Relaxed surfaces of Al2SiO5 (P-1)

Miller indices refer to the conventional cell with roughly a = 7.1 Å, b = 7.9 Å, c = 5.6 Å, alpha = 90.0°, beta = 101.1°, gamma = 106.0°. A slab's termination, or an adsorbate's site, needn't be the most stable one. Unless it was free, the lattice is the bulk crystal's, which may come from another functional.

A (010) slab (16 Al, 40 O and 8 Si atoms), relaxed in r2SCAN:
64
Lattice="5.5719 0 0 -1.3739 6.9923 0 0 0 28.3053" pbc="T T F"
O 2.344 3.881 6.995
O -0.496 3.953 6.987
Al 0.986 4.839 7.499
O 1.886 6.502 7.598
Si 3.715 3.564 7.739
O -0.646 6.488 7.972
O 3.584 1.889 8.097
Al 4.769 0.466 8.203
Al 2.094 0.709 8.312
O 0.685 1.836 8.637
O 3.709 4.327 9.252
O 0.703 4.428 9.289
Al -0.638 5.723 9.713
Si 0.692 2.897 9.891
O 3.398 6.902 9.935
O 0.777 6.953 10.032
O 2.033 2.625 10.771
O 4.973 2.663 10.87
Si 2.121 6.695 10.92
Al 3.457 3.817 10.986
O -0.817 5.238 11.477
O 2.183 5.189 11.542
O 3.518 0.787 12.148
O 0.678 0.693 12.466
Al 2.098 1.868 12.623
Al 4.891 2.046 12.654
O 3.371 3.234 12.751
Si -0.719 6.088 12.876
O 0.812 3.124 13.166
Al 2.068 4.622 13.298
O 0.63 5.772 13.732
O 3.571 5.703 13.807
O 4.835 1.668 14.498
O 2.205 1.6 14.574
Al 0.766 2.749 15.007
O 2.022 4.247 15.139
Si 3.553 1.283 15.429
O -0.537 4.137 15.555
Al 3.516 5.325 15.651
Al 0.737 5.504 15.682
O 2.157 6.679 15.839
O -0.683 6.585 16.157
O 3.652 2.134 16.828
O 0.652 2.182 16.763
Al -0.623 3.554 17.319
Si 0.714 0.676 17.385
O 3.433 4.709 17.435
O 0.802 4.746 17.534
O 2.057 0.419 18.273
O 5.008 0.469 18.37
Si 2.143 4.475 18.414
Al 3.472 1.648 18.592
O 2.131 2.943 19.016
O 4.697 3.044 19.053
O 2.15 5.536 19.668
Al 0.741 6.662 19.994
Al 3.637 6.905 20.102
O -0.749 5.482 20.209
O 3.481 0.884 20.334
Si 4.692 3.808 20.566
O 0.948 0.87 20.707
Al 1.849 2.532 20.807
O 3.331 3.419 21.319
O 0.49 3.491 21.311

A (100) slab (16 Al, 40 O and 8 Si atoms), relaxed in r2SCAN:
64
Lattice="5.5719 0 0 -0.0035 7.8507 0 0 0 26.0052" pbc="T T F"
O 3.487 6.782 7.039
O 0.703 6.954 7.038
O 0.71 2.57 7.108
O 3.482 3.312 7.109
Al 0.712 0.81 7.36
Al 3.481 5.074 7.359
O 2.248 1.007 8.215
O 4.744 1.01 8.204
O 1.946 4.877 8.212
O 5.022 4.872 8.198
Al 2.097 2.944 8.287
Al 4.882 2.943 8.266
Si 0.693 5.902 8.251
Si 3.496 7.83 8.256
O 0.688 2.749 9.6
O 3.507 3.152 9.607
O 0.684 6.733 9.67
O 3.503 6.985 9.671
Al 2.089 6.858 10.859
Si 0.674 1.892 10.995
Si 3.533 3.986 11.022
Al 4.877 6.868 11.032
O 4.949 0.897 11.104
O 2.008 0.965 11.055
O 2.192 4.911 11.102
O 4.821 4.992 11.142
O 0.795 6.672 12.199
O 3.36 7.103 12.199
Al 3.436 1.097 12.262
O 0.631 2.945 12.26
O 3.628 2.902 12.256
Al 0.763 4.795 12.317
O 2.193 0.982 13.745
O 4.768 1.025 13.749
Al 4.96 2.829 13.744
Al 2.058 6.982 13.688
O 5.033 4.675 13.807
O 2.025 5.105 13.806
O 3.447 3.03 14.901
O 3.571 6.786 14.863
O 0.629 6.867 14.903
Si 2.15 2.035 15.01
O 0.816 2.962 14.95
Al 3.515 4.909 14.973
Si 4.859 7.791 14.983
Al 0.731 4.919 15.146
O 4.89 4.792 16.334
O 2.136 5.045 16.335
O 4.889 0.774 16.398
O 2.136 1.177 16.405
Al 0.727 0.983 17.718
Al 3.514 0.983 17.739
Si 4.896 3.947 17.749
O 0.576 2.92 17.79
O 3.652 2.916 17.801
Si 2.128 5.875 17.754
O 0.875 6.9 17.793
O 3.371 6.905 17.807
Al 2.112 3.117 18.646
Al 4.912 6.703 18.647
O 4.914 0.614 18.896
O 2.114 1.357 18.897
O 2.118 4.824 18.968
O 4.906 4.995 18.966

A (011) slab (24 Al, 60 O and 12 Si atoms), relaxed in r2SCAN:
96
Lattice="7.126 0 0 -1.0894 9.5632 0 0 0 28.0003" pbc="T T F"
O 5.971 3.762 7.071
O 1.453 4.081 7.605
Al 4.689 2.723 7.838
O 3.318 1.697 7.944
Al 5.538 5.149 8.128
O 2.45 6.576 8.051
Al 0.183 3.099 8.283
O 3.945 4.373 8.262
Si 2.425 5.004 8.457
O 5.433 6.78 8.561
O 5.973 1.914 8.705
Al 2.062 7.774 9.227
Si 2.729 1.465 9.426
O 6.581 4.417 9.411
O 6.056 9.18 9.351
O 1.172 1.988 9.459
Si 6.097 7.662 9.738
O 1.879 9.44 9.811
O 0.528 7.096 9.864
O 2.116 4.833 10.076
Al 6.72 1.108 10.172
O 3.531 2.368 10.573
O 2.906 7.284 10.733
Si 6.135 4.227 10.959
O 4.638 4.89 11.066
Al 1.38 6.204 11.226
O 5.221 0.26 11.254
O 6.111 2.642 11.286
O 5.51 7.476 11.273
Al 3.03 3.9 11.434
Al 2.584 8.8 11.777
O 0.544 0.594 11.872
O 0.053 5.092 11.873
Al 4.141 6.423 11.979
Al 4.694 1.76 12.171
O 1.642 3.018 12.382
O 2.509 5.381 12.444
O 1.153 7.735 12.406
Al 5.283 9.013 12.487
O 3.072 0.778 12.566
Si 1.58 1.442 12.811
O 4.205 3.295 13.013
O 3.785 7.957 13.016
Al 1.06 4.511 13.383
O 5.558 0.927 13.626
O 4.906 5.785 13.604
Si 0.58 7.627 13.925
O 6.146 8.152 13.888
O 6.592 3.703 14.112
Si 5.032 4.228 14.075
O 1.144 1.366 14.374
O 0.706 6.07 14.397
Al 4.552 7.345 14.617
O 1.827 3.898 14.984
O 1.407 8.561 14.988
Si 5.121 0.85 15.19
O 3.629 1.515 15.434
Al 0.329 2.842 15.513
O 4.459 4.12 15.594
O 3.103 6.474 15.556
O 3.97 8.838 15.619
Al 2.008 0.532 15.829
Al 1.471 5.432 16.021
O 6.158 1.698 16.128
O 5.559 6.764 16.128
Al 3.029 3.055 16.223
Al 2.582 7.955 16.567
O 1.48 2.033 16.746
O 0.102 4.38 16.727
O -0.499 9.214 16.715
Al 4.232 5.652 16.774
O 0.974 6.965 16.934
Si -0.523 7.628 17.041
O 2.706 4.572 17.267
O 2.081 9.488 17.428
Al -0.019 1.184 17.829
O 3.496 7.023 17.924
O 5.084 4.76 18.136
O 3.733 2.415 18.19
Si 6.641 4.193 18.262
O 5.53 0.305 18.541
Si 3.973 0.827 18.575
O 6.683 2.676 18.649
O 6.157 7.439 18.589
Al 3.55 4.081 18.773
O 0.729 0.379 19.296
O 0.18 5.075 19.439
Si 3.187 6.851 19.543
O 1.667 7.482 19.738
Al 5.429 8.757 19.717
O 3.162 5.279 19.95
Al 0.075 6.706 19.873
O 3.384 0.596 20.056
Al 0.923 9.133 20.162
O 4.159 7.775 20.395
O -0.359 8.093 20.93
